Relaxed structures: amorphous Si83H11O6 at 2.188 g/cm³

A learned potential made each cell by melting and quenching, and DFT then relaxed it at 0 K.

A cell of the glass, at a fixed density (H12O6Si89), relaxed in r2SCAN+rVV10:
107
Lattice="12.555 0 0 0 12.555 0 0 0 12.555" pbc="T T T"
H 3.112 9.39 0.001
Si 11.573 5.024 0.103
Si 0.771 2.273 0.237
Si 9.237 2.335 0.342
Si 5.89 4.189 0.267
Si 4.563 9.472 0.281
O 10.926 8.823 0.781
H 1.44 11.859 0.778
Si 4.637 2.341 1.228
Si 8.05 7.481 1.583
Si 2.46 7.038 1.728
O 10.401 11.31 1.697
O 2.11 8.657 1.864
Si 6.463 5.714 1.969
Si 11.151 9.898 1.985
O 0.153 10.333 2.008
Si 7.414 11.681 2.17
Si 11.283 5.343 2.398
Si 9.717 2.062 2.538
Si 6.058 1.015 2.597
Si 0.803 2.129 2.595
Si 4.968 9.228 2.557
Si 9.572 12.337 2.704
Si 4.568 6.9 2.752
Si 7.212 9.431 2.752
Si 1.447 9.803 2.778
H 0.577 0.685 2.904
O 2.426 11.062 3.003
Si 2.982 2.916 3.109
Si 0.763 6.203 3.077
Si 9.592 6.85 3.175
Si 11.457 3.276 3.457
Si 7.724 2.288 3.647
Si 7.13 4.51 3.949
Si 10.649 8.751 3.919
Si 3.805 10.799 3.908
Si 2.128 4.837 4.275
O 1.133 9.205 4.281
Si 4.891 0.219 4.429
Si 0.129 7.886 4.533
Si 4.025 6.03 4.831
Si 8.391 6.17 5.019
Si 7.396 9.683 5.016
Si 9.987 12.29 5.013
Si 4.03 2.273 5.159
H 11.352 0.255 5.326
Si 5.405 4.242 5.474
Si 9.623 10.065 5.519
Si 8.031 0.968 5.573
Si 6.498 11.725 5.725
Si 11.34 3.682 5.778
Si 3.197 9.658 5.845
Si 6.833 7.756 6.147
Si 1.033 4.169 6.246
Si 4.396 7.741 6.32
H 10.907 2.456 6.508
Si 10.177 5.633 6.472
Si 12.054 7.176 6.675
Si 2.469 2.468 6.895
Si 7.52 2.307 7.452
Si 6.557 4.489 7.562
Si 3.097 11.163 7.585
Si 9.618 9.776 7.798
Si 5.407 11.671 7.787
H 0.247 9.957 7.927
H 11.481 12.076 7.851
Si 1.139 5.963 7.986
Si 8.01 8.026 8.145
Si 2.156 0.598 8.241
Si 8.549 5.729 8.175
Si 3.437 6.861 8.234
Si 11.735 8.94 8.165
Si 10.162 12.009 8.548
Si 9.412 1.726 8.711
H 0.791 0.545 8.841
Si 5.95 1.129 8.814
H 2.668 10.392 8.8
Si 3.021 3.436 8.958
Si 4.695 5.048 9.065
Si 0.781 4.158 9.552
Si 5.326 10.269 9.601
Si 11.004 3.219 9.681
Si 3.81 1.462 9.778
Si 12.413 7.407 9.765
Si 3.761 8.504 9.882
Si 7.071 8.811 10.084
Si 9.328 4.889 10.184
Si 7.715 1.587 10.315
Si 10.331 11.458 10.796
Si 1.722 8.131 10.984
H 1.267 12.206 10.952
Si 10.665 6.529 11.155
Si 8.697 9.847 11.335
Si 4.762 5.604 11.371
Si 5.459 7.792 11.422
H 11.667 11.15 11.381
Si 7.82 3.611 11.56
Si 5.221 11.388 11.688
Si 8.856 0.346 11.862
Si 1.127 4.461 11.896
Si 3.973 0.807 12.027
Si 11.231 2.807 11.953
H 1.142 9.096 11.964
Si 2.608 6.224 12.093
Si 1.745 0.236 12.232
Si 9.647 8.149 12.506
Si 7.365 11.345 12.49

A cell of the glass, at a fixed density (H12O7Si91), relaxed in r2SCAN+rVV10:
110
Lattice="12.6698 0 0 0 12.6698 0 0 0 12.6698" pbc="T T T"
Si 0.883 4.378 0.01
Si 11.286 5.036 0.004
O 11.49 6.885 0.044
Si 10.402 1.921 0.163
Si 5.114 5.062 0.15
O 1.548 5.92 0.236
Si 6.273 0.802 0.26
Si 4.548 11.89 0.381
Si 1.152 0.992 0.666
Si 2.98 8.812 0.753
O 0.099 8.953 0.783
Si 8.556 3.253 0.871
Si 8.879 8.333 0.923
Si 5.107 9.655 0.891
Si 12.019 7.71 1.417
Si 1.124 10.129 1.444
Si 9.626 10.521 1.521
Si 3.702 2.402 1.832
Si 1.8 6.319 1.802
O 2.869 7.522 1.796
Si 3.025 0.167 1.896
Si 11.811 1.031 1.899
Si 9.798 4.967 1.88
Si 1.647 3.523 2.055
Si 7.178 1.815 2.191
O 0.339 6.83 2.321
H 10.93 8.079 2.289
Si 5.442 5.329 2.507
O 2.121 5.027 2.702
Si 8.919 7.021 2.833
Si 5.9 9.403 3.049
Si 7.816 10.709 3.009
Si 11.135 11.686 3.01
H 4.142 5.743 3.072
Si 12.517 2.716 3.359
Si 5.551 3.057 3.392
Si 6.672 7.12 3.451
Si 11.054 4.45 3.709
Si 0.329 10.477 3.709
Si 7.847 0.215 3.795
H 11.799 5.677 4.116
Si 3.348 12.447 4.195
Si 10.03 8.091 4.732
Si 4.917 10.67 4.778
Si 9.854 12.269 4.889
Si 1.159 12.253 4.973
Si 4.614 1.563 5.101
H 0.574 7.579 5.087
Si 8.844 10.104 5.1
Si 12.295 8.729 5.18
Si 6.974 3.981 5.331
Si 9.367 4.416 5.287
Si 0.117 1.625 5.373
Si 6.251 12.613 5.497
H 2.911 6.162 5.553
Si 6.218 6.22 5.55
Si 3.925 9.158 6.196
Si 4.066 6.79 6.26
Si 9.573 6.502 6.374
Si 9.788 0.808 6.942
Si 1.636 2.101 7.101
Si 9.898 3.126 7.125
Si 1.549 12.324 7.228
Si 3.959 2.144 7.298
H 10.738 6.361 7.273
Si 8.135 10.304 7.364
Si 7.617 12.622 7.401
Si 7.56 6.257 7.507
Si 7.759 3.885 7.619
Si 12.117 9.1 7.582
Si 2.849 10.422 7.744
H 11.815 7.695 7.995
H 12.036 5.174 8.178
H 1.257 6.029 8.386
Si 10.258 10.233 8.449
Si 4.248 6.053 8.496
Si 4.832 3.787 8.774
Si 11.274 4.047 8.781
Si 6.552 9.467 8.914
Si 10.676 12.51 8.892
Si 0.261 0.213 9.112
Si 0.427 2.562 9.116
Si 1.244 9.496 9.085
Si 4.685 10.916 9.058
Si 4.41 0.675 9.183
Si 6.197 7.123 9.247
Si 6.722 0.838 9.392
Si 6.942 3.177 9.629
Si 2.171 5.887 9.565
Si 3.745 2.619 10.507
Si 1.273 11.349 10.53
Si 1.739 3.765 10.592
Si 10.103 5.15 10.67
Si 1.606 7.829 10.69
Si 10.04 9.532 10.658
Si 7.712 10.057 10.876
Si 3.565 11.749 10.886
Si 9.837 0.395 11.087
H 0.214 7.676 11.153
Si 7.603 12.453 11.259
Si 7.995 4.413 11.404
Si 6.583 6.357 11.494
Si 10.086 7.41 11.684
O 2.618 8.367 11.88
H 11.357 2.941 12.229
Si 10.684 11.204 12.186
Si 4.9 2.712 12.499
Si 6.872 8.55 12.469
H 3.698 5.436 12.559
Si 0.31 11.645 12.582

A cell of the glass, at a fixed density (H12O6Si89), relaxed in r2SCAN+rVV10:
107
Lattice="12.555 0 0 0 12.555 0 0 0 12.555" pbc="T T T"
Si 4.326 8.157 0.354
Si 6.039 4.509 0.465
Si 11.672 9.669 0.681
Si 9.24 12.474 0.814
Si 11.519 7.302 0.943
Si 2.883 2.669 0.965
Si 11.346 3.016 1.147
Si 0.935 6.027 1.12
Si 9.457 10.184 1.18
Si 2.433 11.205 1.239
Si 7.376 1.238 1.433
Si 6.384 8.687 1.452
Si 5.472 12.426 1.529
Si 8.035 5.372 1.554
Si 11.177 0.727 1.791
Si 0.903 3.681 1.791
Si 0.186 11.434 1.789
Si 2.543 7.592 1.904
Si 3.343 0.649 2.076
Si 4.473 4.021 2.19
Si 10.039 4.404 2.584
Si 6.081 10.562 2.878
Si 7.159 7.005 3.007
Si 11.012 6.484 3.081
Si 2.561 9.688 3.053
Si 3.49 5.918 3.21
Si 9.562 9.834 3.517
Si 7.327 2.144 3.614
Si 10.621 0.551 4.043
Si 1.137 2.858 3.963
Si 9.191 7.618 4.039
Si 2.308 0.769 4.163
Si 5.27 3.004 4.255
Si 5.141 7.195 4.279
Si 4.55 9.539 4.328
Si 1.185 11.144 4.283
Si 7.915 4.266 4.404
Si 7.785 11.01 4.496
Si 11.334 10.978 4.514
Si 1.922 4.919 4.755
Si 10.091 3.873 4.894
Si 12.522 6.274 4.923
Si 8.481 0.654 4.996
Si 11.743 2.25 5.017
H 0.43 7.658 5.259
Si 4.073 1.482 5.528
H 5.096 0.424 5.807
Si 6.234 4.405 6.078
Si 9.293 7.199 6.331
Si 10.867 5.43 6.402
Si 4.789 6.224 6.366
H 1.722 8.859 6.456
Si 1.306 10.292 6.54
Si 4.818 10.343 6.608
Si 11.586 10.614 6.812
Si 7.212 10.929 6.807
Si 2.943 4.862 6.853
Si 12.197 1.8 7.23
Si 3.521 2.639 7.492
Si 8.642 0.45 7.611
Si 7.307 7.519 7.613
Si 5.04 8.173 7.58
Si 10.385 8.84 7.61
Si 2.896 11.556 7.649
H 2.08 5.521 7.866
Si 1.811 1.188 7.978
Si 10.976 12.514 7.991
Si 11.078 3.75 8.094
Si 6.751 3.85 8.38
Si 8.271 9.452 8.367
Si 8.857 2.762 8.538
H 11.283 8.083 8.524
H 4.688 8.123 9.031
H 1.994 9.297 9.013
H 3.097 11.22 9.096
Si 4.92 2.5 9.399
H 10.334 5.774 9.434
Si 7.176 5.971 9.352
O 0.895 5.331 9.88
H 9.483 7.932 9.864
Si 8.078 12.263 9.911
Si 12.268 4.185 10.11
Si 9.284 6.503 10.208
H 11.115 9.384 10.243
Si 1.201 1.326 10.271
H 6.051 9.917 10.3
Si 11.821 12.394 10.274
Si 6.152 0.853 10.503
O 0.516 2.812 10.472
O 6.08 6.505 10.473
Si 1.723 9.251 10.474
Si 7.534 10.051 10.483
O 3.58 5.75 10.638
Si 1.984 6.06 10.847
O 1.705 7.645 10.838
Si 9.067 2.784 10.923
Si 12.154 10.166 10.98
Si 9.789 0.574 11.214
Si 3.336 1.711 11.367
Si 4.905 6.195 11.561
Si 4.633 12.254 11.829
Si 10.641 4.262 11.875
Si 3.415 10.192 11.884
Si 6.98 2.535 12.041
O 1.677 5.474 12.312
Si 9.484 6.509 12.507
Si 8.115 8.781 12.451

A cell of the glass, at a fixed density (H12O7Si91), relaxed in r2SCAN+rVV10:
110
Lattice="12.6698 0 0 0 12.6698 0 0 0 12.6698" pbc="T T T"
Si 1.143 0.758 0.044
Si 2.936 5.936 0.284
Si 11.592 1.496 0.472
H 8.971 3.125 0.536
O 11.769 5.735 0.644
Si 1.937 8.054 0.555
O 11.47 3.088 0.85
Si 3.167 10.047 0.935
Si 8.249 11.753 1.097
Si 12.07 10.744 1.23
Si 1.545 11.697 1.546
Si 11.314 4.498 1.599
Si 10.503 12.436 1.637
Si 2.81 3.984 1.663
Si 7.74 8.43 1.717
Si 6.315 4.911 1.866
O 9.789 4.817 1.979
Si 5.856 1.255 2.226
Si 5.94 7.189 2.631
Si 0.849 7.682 2.596
Si 4.813 3.359 2.709
Si 4.308 8.967 2.686
H 0.573 6.257 2.786
Si 11.654 9.075 2.798
O 12.228 4.352 2.923
Si 8.472 4.694 2.923
Si 9.435 8.562 3.145
Si 7.628 10.587 3.055
Si 1.105 3.898 3.33
Si 2.18 12.491 3.595
Si 4.481 0.011 3.703
O 8.537 6.08 3.845
Si 2.478 8.512 4.036
Si 5.447 10.528 3.957
Si 10.7 12.403 3.958
Si 7.123 1.199 4.316
Si 1.125 1.773 4.367
Si 8.426 3.092 4.607
H 9.186 8.41 4.596
Si 11.924 10.472 4.605
Si 7.112 6.466 4.686
Si 1.586 10.597 4.729
Si 8.532 11.982 4.712
Si 4.623 3.491 4.978
Si 11.693 1.338 5.311
Si 1.344 4.91 5.434
Si 5.08 1.264 5.574
Si 6.672 4.286 5.607
H 0.285 5.895 5.796
Si 3.632 7.607 5.921
Si 3.535 5.257 6.038
Si 4.946 9.616 6.055
Si 10.167 2.943 6.172
Si 1.472 2.81 6.427
H 10.795 4.283 6.361
H 9.548 7.123 6.378
Si 8.086 7.344 6.619
Si 2.835 10.413 6.618
Si 11.2 10.515 6.776
Si 8.959 11.215 6.877
H 0.661 8.032 7.097
Si 12.269 12.544 7.063
Si 2.055 8.387 7.487
O 1.176 12.627 7.555
Si 4.475 1.001 7.805
Si 7.919 9.347 7.758
H 11.635 9.498 7.763
Si 6.938 3.718 7.904
Si 8.86 2.413 8.12
Si 2.7 12.174 8.063
Si 5.784 10.12 8.184
Si 3.726 4.945 8.345
O 11.484 0.477 8.373
Si 7.442 5.934 8.376
Si 8.302 0.145 8.475
Si 0.748 2.857 8.511
H 0.724 6.039 8.71
H 10.553 8.045 8.739
Si 4.861 3.008 8.949
H 10.935 5.594 8.919
Si 6.015 12.365 8.957
Si 5.309 6.446 9.134
Si 1.58 4.909 9.174
Si 9.345 8.588 9.428
Si 12.472 1.015 9.602
Si 4.764 8.596 9.597
Si 2.361 8.72 9.766
Si 2.702 11.015 10.155
Si 9.553 3.154 10.256
Si 10.446 5.308 10.302
Si 8.506 6.629 10.356
Si 9.213 12.389 10.581
Si 0.756 12.009 10.897
Si 10.768 1.39 11.027
Si 9.859 10.168 10.999
Si 5.499 0.254 11.278
Si 4.635 2.562 11.324
Si 6.307 6.406 11.284
Si 0.606 8.092 11.328
Si 1.577 4.721 11.455
Si 5.943 8.991 11.591
Si 12.101 10.154 11.645
Si 12.247 5.878 11.726
Si 4.405 10.882 11.821
Si 7.614 0.568 12.133
Si 8.074 2.875 12.05
Si 2.441 2.71 12.348
Si 6.188 4.218 12.28
H 4.331 6.097 12.426
Si 8.071 9.763 12.465

A cell of the glass, at a fixed density (H12O6Si90), relaxed in r2SCAN+rVV10:
108
Lattice="12.5999 0 0 0 12.5999 0 0 0 12.5999" pbc="T T T"
Si 7.895 1.692 0.125
H 10.133 4.612 0.288
Si 6.799 7.821 0.313
Si 0.592 12.055 0.34
H 5.607 4.698 0.424
H 12.029 3.938 0.458
Si 7.776 12.017 0.494
Si 2.469 7.062 0.621
Si 1.3 9.993 0.969
Si 5.59 11.357 1.006
Si 9.782 11.118 1.148
Si 0.265 6.674 1.179
Si 8.797 7.116 1.172
H 7.949 2.632 1.275
O 3.612 1.445 1.403
Si 12.312 1.098 1.741
Si 3.273 8.853 1.802
Si 5.605 9.206 1.762
Si 9.961 8.971 1.909
Si 12.273 8.767 2.082
Si 4.508 0.378 2.287
H 5.425 5.214 2.368
H 0.787 1.755 2.531
O 12.487 5.684 2.463
H 9.396 4.398 2.718
H 2.743 5.257 2.846
O 5.751 1.194 2.928
Si 10.891 12.153 2.929
Si 8.577 5.624 2.96
H 8.15 2.015 3.294
H 12.03 11.221 3.252
O 3.528 12.22 3.355
Si 6.356 5.228 3.526
Si 6.65 9.049 3.821
Si 6.901 1.651 4.023
Si 2.755 8.939 3.998
Si 9.043 9.071 4.04
Si 0.013 6.168 4.056
Si 0.505 8.459 4.223
Si 2.674 5.071 4.345
H 0.416 1.222 4.437
Si 3.515 11.101 4.585
O 11.145 6.142 4.746
Si 9.605 6.762 4.731
Si 9.501 11.349 4.734
O 1.035 5.102 4.75
Si 5.855 7.105 4.774
Si 3.605 3.004 4.97
Si 5.94 3.515 5.033
Si 3.576 7.13 5.113
Si 5.838 10.735 5.221
Si 7.46 12.424 5.36
Si 0.557 0.906 5.876
Si 1.784 11.476 6.129
Si 0.095 9.596 6.246
Si 10.638 10.723 6.665
Si 7.191 4.36 6.837
Si 8.722 6.19 6.757
Si 6.76 7.389 6.874
H 10.193 1.252 7.139
Si 3.003 3.519 7.146
Si 11.335 0.287 7.169
Si 6.482 9.644 7.212
Si 3.074 7.628 7.323
Si 0.857 2.602 7.479
Si 7.224 0.547 7.602
Si 0.847 8.031 7.913
Si 8.758 10.091 7.951
Si 3.235 11.386 7.957
Si 5.779 5.754 8.138
Si 7.842 2.665 8.245
Si 3.482 5.531 8.183
Si 4.921 0.371 8.344
Si 4.374 9.36 8.291
Si 10.106 6.674 8.58
Si 4.07 2.488 8.939
Si 12.001 3.846 8.898
Si 8.645 12.027 9.125
Si 0.028 0.667 9.153
Si 12.481 6.171 9.266
Si 9.755 3.262 9.46
Si 9.188 8.532 9.583
Si 1.629 11.648 9.599
Si 0.712 9.474 9.717
Si 6.147 3.135 9.782
Si 2.311 5.431 10.149
Si 9.002 5.351 10.093
Si 6.71 5.336 10.189
Si 10.531 0.118 10.298
Si 5.568 12.296 10.469
Si 0.448 2.535 10.563
Si 4.725 8.846 10.55
Si 2.681 3.168 10.787
Si 11.194 9.142 10.786
Si 7.143 8.861 10.865
Si 7.517 11.175 10.945
Si 9.826 2.03 11.426
Si 3.754 6.777 11.351
Si 11.887 6.883 11.546
Si 5.891 1.731 11.572
Si 2.494 12.357 11.626
Si 4.275 10.869 11.742
Si 1.201 8.537 11.784
Si 11.223 11.178 11.921
Si 5.717 5.902 12.158
Si 9.857 5.873 12.16
Si 3.678 1.705 12.354
Si 11.779 2.554 12.575

A cell of the glass, at a fixed density (H12O7Si91), relaxed in r2SCAN+rVV10:
110
Lattice="12.6698 0 0 0 12.6698 0 0 0 12.6698" pbc="T T T"
Si 5.981 3.486 0.123
Si 8.396 11.614 0.29
Si 2.657 5.028 0.362
Si 4.946 0.19 0.645
Si 11.398 9.028 0.949
H 5.169 11.419 1.039
Si 9.135 1.184 1.118
Si 1.679 6.923 1.223
Si 9.386 7.935 1.213
Si 6.684 1.645 1.307
Si 5.336 8.506 1.357
Si 4.626 4.712 1.559
Si 9.258 5.648 1.718
Si 11.161 0.135 1.817
Si 6.866 10.331 1.947
Si 1.687 2.123 2.047
Si 11.341 4.671 2.072
Si 3.06 8.574 2.114
Si 1.897 10.582 2.135
Si 3.773 1.168 2.425
Si 5.818 6.528 2.446
Si 0.542 5.769 2.9
Si 8.778 9.45 2.895
Si 12.328 9.869 2.973
Si 12.515 1.349 3.252
Si 7.61 5.292 3.277
Si 10.375 11.2 3.272
Si 7.048 2.894 3.355
Si 9.138 1.871 3.502
Si 1.802 3.899 3.537
Si 3.473 11.843 3.504
Si 11.076 3.152 3.811
Si 4.042 4.286 3.78
Si 5.77 11.041 3.936
Si 4.984 2.248 4.185
Si 3.224 8.081 4.357
Si 4.739 6.37 4.467
Si 11.667 8.479 4.807
Si 9.476 0.065 4.982
Si 12.667 6.407 5.046
Si 9.303 8.55 4.972
Si 8.112 6.541 5.233
Si 0.516 0.746 5.405
Si 4.891 9.388 5.372
Si 1.16 3.045 5.63
Si 2.666 12.495 5.58
Si 7.356 11.767 5.688
Si 11.867 4.314 5.794
Si 1.982 7.112 6.065
Si 6.057 7.386 6.059
Si 4.23 1.489 6.248
O 8.896 5.523 6.281
H 7.528 2.791 6.437
Si 11.239 0.388 6.735
Si 8.695 10.049 6.756
Si 3.407 10.701 6.823
Si 12.251 9.398 6.863
Si 5.998 0.279 7.288
Si 2.832 3.165 7.264
Si 1.805 9.112 7.294
Si 3.139 5.569 7.465
Si 7.389 2.061 7.735
Si 9.274 5.908 7.812
O 10.212 7.217 7.819
H 7.976 9.25 7.793
Si 10.783 10.951 7.767
Si 11.469 4.117 8.095
Si 5.075 6.745 8.059
H 8.759 1.672 8.185
Si 11.984 1.889 8.5
O 9.917 4.593 8.506
Si 11.571 7.86 8.509
O 7.978 6.37 8.598
Si 4.7 11.474 8.642
Si 1.711 1.623 8.661
O 5.487 10.048 8.918
Si 6.686 5.671 9.334
Si 12.596 5.849 9.293
Si 6.543 3.362 9.445
Si 4.688 8.684 9.385
Si 2.185 6.266 9.464
Si 2.36 8.606 9.461
H 11.326 1.417 9.748
Si 11.345 9.881 9.932
O 4.126 11.98 10.103
H 7.536 2.943 10.48
H 9.492 8.343 10.708
Si 2.598 2.114 10.807
H 9.624 2.148 10.842
Si 4.63 3.444 10.801
O 5.255 8.505 10.896
Si 0.888 9.558 10.969
Si 3.698 5.607 11.101
H 10.235 6.22 11.345
Si 3.442 0.012 11.446
Si 11.699 5.92 11.423
Si 7.22 6.289 11.499
H 12.062 0.86 11.585
H 7.559 9.419 11.612
Si 8.432 8.219 11.741
H 7.54 11.991 11.78
Si 5.195 7.278 12.001
Si 10.547 10.675 12.098
Si 9.744 2.835 12.155
Si 0.18 7.773 12.345
Si 1.638 11.307 12.476
Si 12.171 12.328 12.461
Si 1.387 3.085 12.619
Si 11.831 3.877 12.594
Si 8.142 4.509 12.624
